Relaxed structures from a DFT study of Ru(C6H6) adsorbed on Ru/Si-terminated CsCl-type RuSi(110)

They can include metastable forms and reference structures, such as a clean host or a free molecule. Learned potentials proposed many of the starting structures, and made any amorphous part.

A slab (C6H6Ru33Si32), relaxed in rev-vdW-DF2 with the first 32 atoms held:
77
Lattice="10.1525 0 0 -3.3842 9.5719 0 0 0 22.5" pbc="T T F"
Ru 0.846 1.196 6
Si 3.384 1.196 6
Ru 5.922 1.196 6
Si 8.46 1.196 6
Si 0 3.59 6
Ru 2.538 3.59 6
Si 5.076 3.59 6
Ru 7.614 3.59 6
Ru -0.846 5.982 6
Si 1.692 5.982 6
Ru 4.23 5.982 6
Si 6.768 5.982 6
Si -1.692 8.375 6
Ru 0.846 8.375 6
Si 3.384 8.375 6
Ru 5.922 8.375 6
Si 0 0 8.072
Ru 2.538 0 8.072
Si 5.076 0 8.072
Ru 7.614 0 8.072
Ru -0.846 2.393 8.072
Si 1.692 2.393 8.072
Ru 4.23 2.393 8.072
Si 6.768 2.393 8.072
Si -1.692 4.786 8.072
Ru 0.846 4.786 8.072
Si 3.384 4.786 8.072
Ru 5.922 4.786 8.072
Ru -2.538 7.179 8.072
Si 0 7.179 8.072
Ru 2.538 7.179 8.072
Si 5.076 7.179 8.072
Ru 0.846 1.196 10.078
Ru 5.922 1.196 10.096
Ru 2.553 3.579 10.083
Ru 7.617 3.594 10.103
Ru -0.846 5.982 10.091
Ru 4.23 5.982 10.079
Ru 0.843 8.371 10.103
Ru 5.908 8.385 10.084
Si 3.389 1.198 10.182
Si 8.456 1.195 10.182
Si 0.008 3.59 10.19
Si 5.076 3.585 10.182
Si 1.695 5.975 10.191
Si 6.766 5.99 10.191
Si -1.7 8.375 10.19
Si 3.384 8.38 10.182
Ru 2.535 0.031 12.119
Ru 7.605 0.007 12.134
Ru 4.24 2.386 12.134
Ru 9.31 2.362 12.119
Ru 0.864 4.773 12.12
Ru 5.893 4.779 12.12
Ru 2.567 7.186 12.12
Ru 7.596 7.192 12.12
Si 5.082 0.007 12.277
Si 1.697 2.429 12.252
Si 6.763 2.385 12.276
Si 8.409 4.71 12.295
Si 3.353 4.769 12.253
Si 5.107 7.196 12.253
Si 0.05 7.254 12.295
Si 6.763 9.536 12.252
Ru -0.845 5.981 14.076
H 0.816 4.096 15.743
H 6.847 5.483 15.729
H 1.616 6.478 15.731
H -2.505 7.866 15.743
H 8.509 3.596 15.784
C -1.296 4.63 15.824
C 0.093 4.912 15.796
C 7.915 5.697 15.788
C 0.548 6.264 15.789
C -1.783 7.05 15.796
C -0.393 7.332 15.825
H -0.046 8.366 15.785

A slab (C6H6Ru33Si32), relaxed in rev-vdW-DF2 with the first 32 atoms held:
77
Lattice="10.1525 0 0 -3.3842 9.5719 0 0 0 22.5" pbc="T T F"
Ru 0.846 1.196 6
Si 3.384 1.196 6
Ru 5.922 1.196 6
Si 8.46 1.196 6
Si 0 3.59 6
Ru 2.538 3.59 6
Si 5.076 3.59 6
Ru 7.614 3.59 6
Ru -0.846 5.982 6
Si 1.692 5.982 6
Ru 4.23 5.982 6
Si 6.768 5.982 6
Si -1.692 8.375 6
Ru 0.846 8.375 6
Si 3.384 8.375 6
Ru 5.922 8.375 6
Si 0 0 8.072
Ru 2.538 0 8.072
Si 5.076 0 8.072
Ru 7.614 0 8.072
Ru -0.846 2.393 8.072
Si 1.692 2.393 8.072
Ru 4.23 2.393 8.072
Si 6.768 2.393 8.072
Si -1.692 4.786 8.072
Ru 0.846 4.786 8.072
Si 3.384 4.786 8.072
Ru 5.922 4.786 8.072
Ru -2.538 7.179 8.072
Si 0 7.179 8.072
Ru 2.538 7.179 8.072
Si 5.076 7.179 8.072
Ru 0.849 1.201 10.103
Ru 5.937 1.186 10.084
Ru 2.538 3.59 10.091
Ru 7.614 3.59 10.079
Ru -0.861 5.993 10.083
Ru 4.227 5.978 10.103
Ru 0.846 8.375 10.078
Ru 5.922 8.375 10.096
Si 3.392 1.197 10.19
Si 8.461 1.192 10.182
Si -0.003 3.597 10.19
Si 5.079 3.582 10.191
Si 1.684 5.982 10.19
Si 6.768 5.987 10.182
Si -1.697 8.374 10.182
Si 3.389 8.377 10.182
Ru 4.248 2.38 12.12
Ru 9.277 2.386 12.12
Ru 0.828 4.799 12.12
Ru 5.952 4.793 12.12
Ru 2.535 7.21 12.119
Ru 7.605 7.186 12.134
Ru -0.843 9.541 12.119
Ru 4.24 9.565 12.134
Si 5.082 0.036 12.253
Si 1.641 2.317 12.296
Si 6.737 2.376 12.253
Si -1.661 4.803 12.253
Si 3.435 4.861 12.296
Si -0.005 7.143 12.252
Si 5.082 7.186 12.276
Si 6.763 9.565 12.276
Ru 2.537 3.591 14.077
H 4.09 1.621 15.745
H 0.051 3.227 15.726
H 5.018 3.958 15.731
H 0.979 5.564 15.737
H 1.608 1.254 15.794
C 2.011 2.267 15.83
C 3.413 2.475 15.798
C 1.129 3.383 15.786
C 3.941 3.802 15.789
C 1.656 4.71 15.793
C 3.059 4.918 15.828
H 3.461 5.932 15.79
